Relaxed structures: MgTe/Cd0.25Mg0.75Se0.25Te0.75 on CdTe(001)

Each layer is strained to the substrate's lattice, and an alloy is one quasirandom cell.

Bulk Cd0.25Mg0.75Se0.25Te0.75, strained in its (001) plane (4 Cd, 12 Mg, 4 Se and 12 Te atoms), relaxed in r2SCAN+rVV10:
32
Lattice="9.232 0 0 0 9.232 0 0 0 12.1433" pbc="T T T"
Cd 4.707 9.227 0.831
Mg 4.503 4.621 0.916
Cd 9.128 9.23 0.904
Mg 0.112 4.621 0.977
Se 6.88 0.001 2.421
Te 6.886 4.621 2.372
Se 2.345 4.658 2.351
Te 2.338 9.198 2.371
Mg 6.801 2.207 3.799
Cd 2.415 2.386 3.822
Mg 2.431 6.81 3.826
Mg 6.802 7.033 3.81
Te 9.229 6.925 5.217
Se 4.667 2.303 5.296
Te 9.201 2.312 5.251
Se 4.619 6.927 5.252
Mg 4.646 4.618 6.56
Mg 4.61 9.228 6.588
Mg 9.218 4.622 6.78
Mg 0.007 9.229 6.775
Te 2.366 4.65 8.228
Te 6.873 4.619 8.261
Te 2.357 9.199 8.252
Te 6.876 9.23 8.266
Cd 2.314 2.305 9.84
Mg 6.921 2.314 9.835
Mg 6.918 6.918 9.839
Mg 2.308 6.928 9.877
Te 4.645 2.354 11.445
Te 4.624 6.877 11.421
Te 9.219 6.882 11.446
Te 9.208 2.352 11.463

A superlattice of the two layers (7 Cd, 41 Mg, 8 Se and 40 Te atoms), relaxed in r2SCAN:
96
Lattice="9.232 0 0 0 9.232 0 0 0 37.3203" pbc="T T T"
Mg 4.6 9.225 0.649
Mg 4.651 4.619 0.659
Mg 9.213 4.631 0.85
Mg 0.02 9.219 0.839
Te 2.369 4.617 2.317
Te 2.366 9.23 2.348
Te 6.872 9.225 2.323
Te 6.874 4.622 2.369
Mg 2.336 2.315 3.929
Mg 6.901 2.296 3.934
Mg 2.338 6.915 3.933
Mg 6.901 6.935 3.946
Te 0.004 2.307 5.506
Te 0.007 6.924 5.511
Te 4.617 2.307 5.559
Te 4.615 6.924 5.565
Mg 0.004 0.001 7.117
Mg 0.001 4.614 7.118
Mg 4.615 0.001 7.152
Mg 4.617 4.614 7.152
Te 2.301 0 8.733
Te 6.934 0 8.731
Te 2.301 4.616 8.735
Te 6.934 4.616 8.733
Mg 2.308 2.306 10.333
Mg 6.925 2.308 10.332
Mg 2.308 6.926 10.333
Mg 6.925 6.924 10.332
Te 0 2.304 11.927
Te 4.616 2.305 11.933
Te 0 6.928 11.928
Te 4.616 6.928 11.934
Mg 4.624 0.001 13.544
Mg 9.222 0.001 13.53
Mg 0.009 4.615 13.515
Mg 4.606 4.615 13.531
Te 2.298 0.002 15.12
Te 2.298 4.615 15.137
Te 6.933 4.614 15.099
Te 6.932 0.005 15.155
Mg 2.284 2.294 16.731
Mg 6.946 2.337 16.733
Mg 2.285 6.94 16.726
Mg 6.945 6.898 16.72
Te 4.614 2.355 18.278
Te 4.618 6.879 18.268
Te -0.001 2.356 18.366
Te 9.227 6.881 18.352
Cd 4.706 -0.001 19.849
Mg 4.502 4.62 19.917
Mg 0.11 4.625 20.027
Cd 9.131 9.23 19.964
Te 6.871 4.616 21.41
Se 2.357 4.662 21.398
Te 2.352 9.195 21.434
Se 6.866 0 21.475
Mg 6.781 2.209 22.865
Cd 2.408 2.389 22.904
Mg 2.445 6.805 22.904
Mg 6.784 7.022 22.87
Te 9.184 2.313 24.342
Se 4.624 6.921 24.348
Te 9.224 6.926 24.289
Se 4.666 2.308 24.394
Mg 4.651 4.622 25.689
Mg 4.612 9.224 25.695
Mg 9.215 4.636 25.879
Mg 0 9.219 25.88
Te 2.36 4.652 27.343
Te 6.882 4.622 27.387
Te 2.354 9.201 27.36
Te 6.876 9.228 27.395
Cd 2.313 2.305 28.976
Mg 6.921 2.322 28.978
Mg 2.315 6.932 28.993
Mg 6.919 6.911 28.988
Te 4.647 2.354 30.597
Te 9.207 2.354 30.619
Te 4.62 6.881 30.567
Te 9.231 6.885 30.588
Mg 4.508 4.626 32.217
Cd 4.707 9.226 32.153
Cd 9.133 9.227 32.222
Mg 0.11 4.63 32.28
Te 6.887 4.619 33.695
Se 2.347 4.663 33.671
Te 2.34 9.194 33.716
Se 6.881 9.224 33.76
Mg 6.784 2.207 35.145
Cd 2.413 2.393 35.179
Mg 2.447 6.8 35.184
Mg 6.786 7.02 35.163
Te 9.189 2.315 36.629
Te -0.001 6.92 36.587
Se 4.62 6.916 36.628
Se 4.667 2.31 36.666
